Relaxed surfaces of ZnBeTe2 (P-4m2)

Miller indices refer to the conventional cell with roughly a = 4.1 Å, c = 5.9 Å. A slab's termination, or an adsorbate's site, needn't be the most stable one. Unless it was free, the lattice is the bulk crystal's, which may come from another functional.

A (100) slab (4 Be, 8 Te and 4 Zn atoms), relaxed in r2SCAN+rVV10 with the first 8 atoms held:
16
Lattice="4.1326 0 0 0 5.8984 0 0 0 28.7241" pbc="T T F"
Be 2.066 2.949 11.263
Te 0 4.304 11.263
Zn 0 0 13.329
Te 2.066 1.594 13.329
Be 2.066 2.949 15.395
Te 0 4.304 15.395
Zn 0 0 17.461
Te 2.066 1.594 17.461
Te 0 4.349 6.923
Be 2.066 3.323 7.633
Zn 0 5.83 9.098
Te 2.066 1.553 9.239
Te 0 4.283 19.531
Be 2.066 2.923 19.569
Zn 0 0.406 21.089
Te 2.066 1.745 21.709

A (112) slab (7 Be, 14 Te and 7 Zn atoms), relaxed in r2SCAN+rVV10:
28
Lattice="5.8444 0 0 0 8.3034 0 0 0 26.8828" pbc="T T F"
Te 4.464 2 6.944
Te 4.228 6.384 7.146
Be 5.504 0.01 7.745
Zn 5.494 4.223 7.687
Zn 3.056 2.134 9.159
Te 1.539 8.286 9.22
Be 2.983 6.285 9.256
Te 1.554 4.284 9.4
Te 4.455 6.221 11.267
Zn 0.065 0.089 11.384
Te 4.43 2.237 11.428
Be 0.068 4.217 11.384
Be 2.98 2.171 13.441
Te 1.533 4.167 13.359
Zn 3.013 6.323 13.441
Te 1.533 0.176 13.524
Be 0.068 0.125 15.499
Te 4.43 2.105 15.455
Zn 0.065 4.253 15.499
Te 4.455 6.425 15.616
Te 1.554 0.059 17.483
Be 2.983 6.361 17.627
Zn 3.056 2.209 17.724
Te 1.539 4.36 17.663
Be 5.504 4.333 19.138
Zn 5.494 0.119 19.196
Te 4.228 6.262 19.736
Te 4.464 2.343 19.939
